Relaxed point defects in ZnInGaTe4 (I-4)

Each is one defect in a periodic cell, named by the atoms that it adds and removes. Nearby atoms may have rearranged, and its site needn't be the most stable one. Unless it was free, the lattice is the bulk crystal's, which may come from another functional.

One Zn vacancy (Ga9In9Te36Zn8), relaxed in r2SCAN+rVV10:
62
Lattice="0 0 12.2257 9.0272 9.0272 -18.3385 -9.0272 9.0272 18.3385" pbc="T T T"
Te 7.391 10.364 -13.802
Zn 6.026 6.043 -12.221
In 6.056 9.102 -9.102
Te 4.355 7.349 -7.684
Te 4.335 13.369 -7.666
Ga 6.009 6.05 -6.07
Zn 3.019 9.021 -6.111
Te 7.412 7.73 -4.687
Te 4.702 10.383 -4.565
In 3.011 6.004 -3.051
In 3.022 12.041 -3.055
Te 4.7 7.711 -1.594
Te 1.353 10.356 -1.561
Te 1.356 4.322 -1.541
Te 1.296 16.444 -1.415
Ga 3.03 9.03 -0.015
Zn 0.006 12.048 0.004
Ga 2.977 15.039 -0.036
Te 1.689 7.372 1.548
Te 4.344 4.692 1.56
Te 4.341 10.694 1.552
Te 1.679 13.383 1.577
In 0.075 2.971 2.996
In -0.075 15.083 2.996
In 0 9.027 3.059
Te 1.668 4.685 4.567
Te -1.654 7.338 4.57
Te 1.654 10.716 4.57
Te -1.668 13.369 4.567
Ga 0 0 6.116
Zn -2.985 3.001 6.113
Ga 0.002 5.996 6.133
Ga -0.002 12.059 6.133
Zn 2.985 15.054 6.113
Te 1.337 1.636 7.696
Te -1.316 4.325 7.713
Te 1.328 7.673 7.679
Te -1.328 10.381 7.679
Te 1.316 13.729 7.713
Te -1.337 16.419 7.696
In -3.022 6.014 9.171
In -3.011 12.051 9.174
Te -4.7 10.343 10.631
Te -1.353 7.698 10.665
Te -1.356 13.732 10.684
Te -1.296 1.611 10.81
Ga -2.977 3.016 12.19
Zn -0.006 6.006 12.23
Ga -3.03 9.024 12.211
Te -1.679 4.671 13.803
Te -4.341 7.36 13.778
Te -1.689 10.682 13.774
Te -4.344 13.362 13.786
In -6.056 8.952 15.349
Te -4.335 4.685 16.785
Te -4.355 10.705 16.767
Zn -3.019 9.034 18.341
Ga -6.009 12.004 18.381
Te -7.412 10.324 19.765
Te -4.702 7.671 19.886
Te -7.391 7.691 22.875
Zn -6.026 12.011 24.456
